Relaxed structures from a DFT study of these cases:
- tricarbonyl(cycloheptatriene)molybdenum adsorbed on a full inhibitor layer of (dimethylamino)trimethylsilane (bound by SiMe3(NMe2) → SiC5H14N* + ½ H2; 2.0 per nm²) on bare Mo(110)
- the reaction Mo(cht)(CO)3 → Mo(cht)(CO)3* (between the inhibitors; Mo(cht)(CO)3 = tricarbonyl(cycloheptatriene)molybdenum) at a full inhibitor layer of (dimethylamino)trimethylsilane (bound by SiMe3(NMe2) → SiC5H14N* + ½ H2; 2.0 per nm²) on bare Mo(110)
- tricarbonyl(cycloheptatriene)molybdenum adsorbed on a full inhibitor layer of (dimethylamino)trimethylsilane (bound by SiMe3(NMe2) → SiC5H14N* + ½ H2; 2.0 per nm²), less one molecule per cell, on bare Mo(110)
- the reaction Mo(cht)(CO)3 → Mo(cht)(CO)2* + CO* (Mo(cht)(CO)3 = tricarbonyl(cycloheptatriene)molybdenum) at a full inhibitor layer of (dimethylamino)trimethylsilane (bound by SiMe3(NMe2) → SiC5H14N* + ½ H2; 2.0 per nm²), less one molecule per cell, on bare Mo(110)

They can include metastable forms and reference structures, such as a clean host or a free molecule. Learned potentials proposed many of the starting structures, and made any amorphous part.

A slab (C20H36Mo89N2O3Si2), relaxed in r2SCAN+rVV10 with the first 44 atoms held:
152
Lattice="12.9631 0 0 -6.1003 11.8623 0 0 0 25" pbc="T T F"
Mo 6.482 0 6
Mo 9.15 0.539 6
Mo 11.819 1.078 6
Mo 1.525 1.618 6
Mo 4.194 2.157 6
Mo 6.863 2.696 6
Mo 9.532 3.235 6
Mo -0.762 3.774 6
Mo 1.906 4.314 6
Mo 4.575 4.853 6
Mo 7.244 5.392 6
Mo -3.05 5.931 6
Mo -0.381 6.47 6
Mo 2.288 7.01 6
Mo 4.957 7.549 6
Mo 7.625 8.088 6
Mo -2.669 8.627 6
Mo 0 9.166 6
Mo 2.669 9.706 6
Mo 5.338 10.245 6
Mo -4.957 10.784 6
Mo -2.288 11.323 6
Mo 0 0 8.223
Mo 2.669 0.539 8.223
Mo 5.338 1.078 8.223
Mo 8.007 1.618 8.223
Mo 10.676 2.157 8.223
Mo 0.381 2.696 8.223
Mo 3.05 3.235 8.223
Mo 5.719 3.774 8.223
Mo 8.388 4.314 8.223
Mo -1.906 4.853 8.223
Mo 0.763 5.392 8.223
Mo 3.431 5.931 8.223
Mo 6.1 6.47 8.223
Mo 8.769 7.01 8.223
Mo -1.525 7.549 8.223
Mo 1.144 8.088 8.223
Mo 3.813 8.627 8.223
Mo 6.482 9.166 8.223
Mo -3.813 9.706 8.223
Mo -1.144 10.245 8.223
Mo 1.525 10.784 8.223
Mo 4.194 11.323 8.223
Mo 6.462 0.031 10.441
Mo 1.521 1.625 10.448
Mo -0.743 3.769 10.44
Mo 4.582 4.837 10.437
Mo 4.988 7.531 10.434
Mo 7.627 8.086 10.4
Mo -0.04 9.188 10.401
Mo 5.336 10.216 10.441
Mo -2.308 11.326 10.436
Mo 9.12 0.552 10.455
Mo 11.798 1.07 10.488
Mo 4.181 2.137 10.45
Mo 6.868 2.725 10.463
Mo 9.54 3.223 10.505
Mo 1.902 4.333 10.499
Mo 7.265 5.39 10.467
Mo 9.909 5.914 10.472
Mo -0.377 6.482 10.493
Mo 2.301 7.014 10.466
Mo -2.683 8.611 10.463
Mo 2.667 9.727 10.482
Mo -4.957 10.787 10.478
Mo 5.315 1.094 12.544
Mo 6.118 6.482 12.528
Mo 0.097 0.084 12.571
Mo 10.704 2.18 12.629
Mo 0.381 2.69 12.649
Mo 3.038 3.252 12.579
Mo 5.697 3.772 12.572
Mo -1.918 4.828 12.607
Mo 8.831 6.969 12.611
Mo -1.509 7.589 12.644
Mo 1.075 8.194 12.626
Mo -3.782 9.697 12.572
Mo -1.199 10.23 12.552
Mo 1.378 10.818 12.611
Mo 2.644 0.532 12.748
Mo 8.003 1.62 12.662
Mo 0.796 5.378 12.716
Mo 3.483 5.977 12.667
Mo 3.872 8.564 12.68
Mo 6.513 9.16 12.69
Mo 4.269 11.233 12.729
Mo 8.29 4.277 12.768
C 2.419 7.506 13.956
C 2.632 11.669 14.012
O 9.543 0.928 14.168
C 4.999 9.866 14.152
C -2.63 6.392 14.325
O 2.304 6.223 14.416
C 1.525 3.345 14.49
H -2 5.439 14.517
H 2.638 3.579 14.585
O 6.148 9.571 14.726
H -1.949 7.169 14.775
Mo 2.957 9.629 14.877
H 1.104 4.231 14.998
H 12.37 0.339 15.149
N 2.638 0.65 15.137
H 4.73 0.36 15.19
N 8.197 4.516 15.202
H 4.228 2.048 15.35
H 6.254 3.694 15.281
H 6.288 5.466 15.259
H -3.003 10.468 15.384
H -4.743 10.816 15.351
H 8.204 2.43 15.478
H 9.808 3.167 15.508
H 7.173 7.639 15.49
C 3.981 1.026 15.64
Si 1.395 1.883 15.645
C 6.788 4.581 15.651
Si 9.106 6.019 15.684
C -3.776 11.178 15.704
C 8.772 3.299 15.819
H 0.021 10.462 15.829
C -0.268 1.062 15.902
H 11.931 1.846 15.927
H 0.5 8.167 15.972
C 7.961 7.39 16.2
H 8.562 8.298 16.318
C 0.977 10.198 16.268
C 1.253 8.848 16.363
H 9.766 0.359 16.47
H 2.491 7.143 16.617
H 7.434 0.384 16.668
H 4.034 0.929 16.732
H 6.723 4.583 16.75
C 2.49 8.224 16.687
C 3.205 11.26 16.661
C 4.083 10.205 16.838
H 5.143 10.421 16.774
H -3.781 11.212 16.804
H -0.269 0.556 16.875
H 8.716 3.343 16.915
H 4.603 8.135 16.921
C 3.762 8.816 16.857
H -2.064 4.863 17.022
C 1.733 11.282 16.989
C -2.834 5.615 17.21
H 7.514 7.161 17.173
C 1.862 2.49 17.365
H 2.773 3.093 17.367
H -2.328 6.533 17.524
H 1.051 3.126 17.732
H 1.985 1.677 18.086
H 9.52 5.277 18.052
H 1.57 11.211 18.075

A slab (C20H36Mo89N2O3Si2), relaxed in r2SCAN+rVV10 with the first 44 atoms held:
152
Lattice="12.9631 0 0 -6.1003 11.8623 0 0 0 25" pbc="T T F"
Mo 6.482 0 6
Mo 9.15 0.539 6
Mo 11.819 1.078 6
Mo 1.525 1.618 6
Mo 4.194 2.157 6
Mo 6.863 2.696 6
Mo 9.532 3.235 6
Mo -0.762 3.774 6
Mo 1.906 4.314 6
Mo 4.575 4.853 6
Mo 7.244 5.392 6
Mo -3.05 5.931 6
Mo -0.381 6.47 6
Mo 2.288 7.01 6
Mo 4.957 7.549 6
Mo 7.625 8.088 6
Mo -2.669 8.627 6
Mo 0 9.166 6
Mo 2.669 9.706 6
Mo 5.338 10.245 6
Mo -4.957 10.784 6
Mo -2.288 11.323 6
Mo 0 0 8.223
Mo 2.669 0.539 8.223
Mo 5.338 1.078 8.223
Mo 8.007 1.618 8.223
Mo 10.676 2.157 8.223
Mo 0.381 2.696 8.223
Mo 3.05 3.235 8.223
Mo 5.719 3.774 8.223
Mo 8.388 4.314 8.223
Mo -1.906 4.853 8.223
Mo 0.763 5.392 8.223
Mo 3.431 5.931 8.223
Mo 6.1 6.47 8.223
Mo 8.769 7.01 8.223
Mo -1.525 7.549 8.223
Mo 1.144 8.088 8.223
Mo 3.813 8.627 8.223
Mo 6.482 9.166 8.223
Mo -3.813 9.706 8.223
Mo -1.144 10.245 8.223
Mo 1.525 10.784 8.223
Mo 4.194 11.323 8.223
Mo 6.476 0.026 10.443
Mo 9.131 0.567 10.442
Mo 4.182 2.137 10.448
Mo -0.765 3.744 10.432
Mo 4.563 4.845 10.435
Mo 7.631 8.088 10.405
Mo -0.007 9.187 10.441
Mo 5.35 10.208 10.42
Mo -2.288 11.321 10.44
Mo 11.809 1.083 10.479
Mo 1.526 1.619 10.453
Mo 6.852 2.731 10.45
Mo 9.527 3.224 10.505
Mo 1.893 4.319 10.466
Mo 7.258 5.402 10.476
Mo 9.905 5.915 10.464
Mo -0.38 6.484 10.492
Mo 2.292 7.025 10.467
Mo 4.976 7.534 10.459
Mo -2.672 8.618 10.472
Mo 2.672 9.719 10.485
Mo -4.95 10.782 10.479
Mo 6.115 6.5 12.543
Mo 0.054 0.069 12.561
Mo 5.324 1.091 12.558
Mo 3.013 3.271 12.572
Mo 5.7 3.752 12.555
Mo -1.972 4.804 12.609
Mo 0.726 5.362 12.563
Mo 8.837 7.002 12.616
Mo -1.501 7.595 12.629
Mo 3.799 8.616 12.647
Mo -3.774 9.704 12.574
Mo -1.1 10.219 12.568
Mo 1.462 10.825 12.639
Mo 4.296 11.26 12.615
Mo 2.676 0.517 12.716
Mo 7.994 1.604 12.652
Mo 10.673 2.212 12.702
Mo 0.38 2.672 12.671
Mo 8.269 4.361 12.741
Mo 3.461 5.95 12.663
Mo 6.502 9.147 12.69
Mo 1.177 8.086 12.805
C 8.956 0.112 14.004
C 2.066 6.856 14.094
C 4.928 9.765 14.191
O 9.296 1.399 14.321
C -2.6 6.394 14.313
C 1.56 3.278 14.506
H -1.992 5.428 14.503
H 2.663 3.556 14.591
H -1.89 7.159 14.743
O 6.117 9.553 14.708
O 2.753 6.154 14.862
Mo 2.993 10.088 14.872
H 1.109 4.157 14.995
H 6.362 6.191 14.989
H 4.761 0.222 15.106
N 2.685 0.578 15.101
H 5.878 4.474 15.082
H 12.447 0.323 15.168
N 7.974 4.799 15.199
H 4.319 1.927 15.308
H -2.99 10.382 15.288
H -4.726 10.766 15.307
H 7.471 2.783 15.535
C 6.585 5.224 15.463
C 4.046 0.906 15.583
H 7.614 8.084 15.642
C -3.743 11.099 15.642
Si 1.487 1.827 15.669
Si 9.158 6.087 15.707
H 0.051 9.576 15.721
H 9.172 3.151 15.795
H 6.677 0.01 15.897
C -0.168 1.013 15.943
C 8.163 3.529 15.936
H 12.034 1.796 16.018
C 0.985 9.838 16.214
C 8.306 7.616 16.342
H 1.425 7.754 16.317
C 1.278 11.179 16.345
H 6.397 5.338 16.541
C 1.849 8.737 16.467
H -3.872 8.345 16.568
H 10.618 0.091 16.683
H 4.124 0.785 16.672
H -3.721 11.103 16.742
H 3.713 7.804 16.815
C 3.227 8.774 16.8
C 3.71 11.24 16.758
H -0.145 0.462 16.89
H -2.188 4.546 16.851
H 5.14 9.668 16.903
C 4.079 9.898 16.912
H 8.464 0.993 17.044
H 7.964 3.658 17.008
C -2.784 5.417 17.133
C 2.368 11.775 17.19
H 7.779 7.408 17.277
C 2.02 2.405 17.377
H 2.938 2.996 17.355
H -2.089 6.203 17.443
H 1.231 3.048 17.778
H 9.576 5.15 18.004
H 2.156 1.581 18.083
H 2.187 11.591 18.258
